Relaxed crystal structures

Pd6PtCd2Tl (Cmmm), no spin, relaxed in r2SCAN:
{"group": "Cmmm", "cell": {"a": 20.203, "b": 4.141, "c": 3.921}, "sites": [["Tl", "2a", 0, 0, 0], ["Cd", "4g", 0.1961, 0, 0], ["Pd", "4g", 0.3998, 0, 0], ["Pt", "2c", 0.5, 0, 0.5], ["Pd", "4h", 0.1005, 0, 0.5], ["Pd", "4h", 0.2992, 0, 0.5]]}

Pd6PtHg2Tl (Cmmm), relaxed in r2SCAN:
{"group": "Cmmm", "cell": {"a": 20.464, "b": 4.192, "c": 3.875}, "sites": [["Tl", "2a", 0, 0, 0], ["Hg", "4g", 0.1955, 0, 0], ["Pd", "4g", 0.4014, 0, 0], ["Pt", "2c", 0.5, 0, 0.5], ["Pd", "4h", 0.0991, 0, 0.5], ["Pd", "4h", 0.2999, 0, 0.5]]}

Pd6PtHg2Tl (Cmmm), relaxed in r2SCAN:
{"group": "Cmmm", "cell": {"a": 19.463, "b": 4.151, "c": 4.115}, "sites": [["Pt", "2a", 0, 0, 0], ["Hg", "4g", 0.1952, 0, 0], ["Pd", "4g", 0.4023, 0, 0], ["Tl", "2c", 0.5, 0, 0.5], ["Pd", "4h", 0.0993, 0, 0.5], ["Pd", "4h", 0.3001, 0, 0.5]]}

Pd6PtZn2Tl (Cmmm), relaxed in r2SCAN:
{"group": "Cmmm", "cell": {"a": 18.635, "b": 4.16, "c": 3.959}, "sites": [["Pt", "2a", 0, 0, 0], ["Zn", "4g", 0.1986, 0, 0], ["Pd", "4g", 0.3947, 0, 0], ["Tl", "2c", 0.5, 0, 0.5], ["Pd", "4h", 0.1086, 0, 0.5], ["Pd", "4h", 0.2938, 0, 0.5]]}

Pd6BeZn2Tl (P4/nmm), relaxed in r2SCAN:
{"group": "P4/nmm", "origin": 1, "cell": {"a": 4.065, "c": 17.425}, "sites": [["Be", "2c", 0, 0.5, 0.0005], ["Pd", "4f", 0, 0, 0.0796], ["Zn", "2c", 0, 0.5, 0.177], ["Zn", "2c", 0, 0.5, 0.8219], ["Pd", "4f", 0, 0, 0.2692], ["Tl", "2c", 0, 0.5, 0.3874], ["Pd", "2c", 0, 0.5, 0.6143], ["Pd", "2b", 0, 0, 0.5]]}

Pd6CuZn2Tl (P4/nmm), relaxed in r2SCAN:
{"group": "P4/nmm", "origin": 1, "cell": {"a": 4.16, "c": 17.118}, "sites": [["Cu", "2c", 0, 0.5, 0.0002], ["Pd", "4f", 0, 0, 0.0909], ["Zn", "2c", 0, 0.5, 0.1811], ["Zn", "2c", 0, 0.5, 0.8172], ["Pd", "4f", 0, 0, 0.2728], ["Tl", "2c", 0, 0.5, 0.3887], ["Pd", "2c", 0, 0.5, 0.6117], ["Pd", "2b", 0, 0, 0.5]]}

NiPd6Zn2Tl (P4/nmm), relaxed in r2SCAN:
{"group": "P4/nmm", "origin": 1, "cell": {"a": 4.161, "c": 17.066}, "sites": [["Ni", "2c", 0, 0.5, 0.0004], ["Pd", "4f", 0, 0, 0.0891], ["Zn", "2c", 0, 0.5, 0.1802], ["Zn", "2c", 0, 0.5, 0.818], ["Pd", "4f", 0, 0, 0.2722], ["Tl", "2c", 0, 0.5, 0.3884], ["Pd", "2c", 0, 0.5, 0.6121], ["Pd", "2b", 0, 0, 0.5]]}
